Relaxed structures: Pm-3m YMg(110) on R-3m Bi2Te3(0001)

4 cells of YMg(110) on 5 of Bi2Te3(0001), with [001] along [10-10]; the film is strained by +2.1% and +0.1% in the plane and +0.1% along its normal. The learned potential PET-MAD placed the film on the substrate, for up to three pairs of terminations. DFT then relaxed up to 6 Å on each side of the interface, with the rest of the substrate held and the rest of the film rigid, and the same atoms of each slab alone.

The strained slab of Pm-3m YMg(110) alone (20 Mg and 20 Y atoms), relaxed in r2SCAN+rVV10:
40
Lattice="0 7.6092 0 -10.983 -3.8046 0 0 0 24" pbc="T T F"
Mg -10.072 -0.984 6.564
Mg -4.58 -0.983 6.564
Mg -10.072 2.821 6.565
Mg -4.58 2.82 6.565
Y -7.326 0.918 6.792
Y -1.835 0.918 6.792
Y -7.326 4.723 6.792
Y -1.835 4.723 6.792
Y -10.073 -2.886 9.239
Y -10.072 0.918 9.238
Y -4.581 0.918 9.238
Y -4.581 4.723 9.238
Mg -7.327 -0.984 9.38
Mg -7.327 2.821 9.38
Mg -1.836 2.821 9.38
Mg -1.835 6.625 9.38
Mg -10.074 -0.984 12.008
Mg -4.583 -0.984 12.008
Y -7.328 0.918 12.008
Y -1.837 0.918 12.008
Mg -10.074 2.82 12.008
Mg -4.583 2.82 12.008
Y -7.328 4.723 12.008
Y -1.837 4.723 12.008
Mg -7.321 -0.983 14.637
Mg -7.321 2.821 14.637
Mg -1.829 2.821 14.637
Mg -1.829 6.626 14.637
Y -10.072 -2.886 14.718
Y -10.072 0.919 14.718
Y -4.581 0.919 14.718
Y -4.581 4.723 14.718
Y -7.326 0.918 17.219
Y -1.835 0.918 17.219
Y -7.326 4.723 17.219
Y -1.835 4.723 17.219
Mg -10.071 -0.983 17.386
Mg -4.579 -0.983 17.386
Mg -10.071 2.822 17.386
Mg -4.579 2.822 17.386
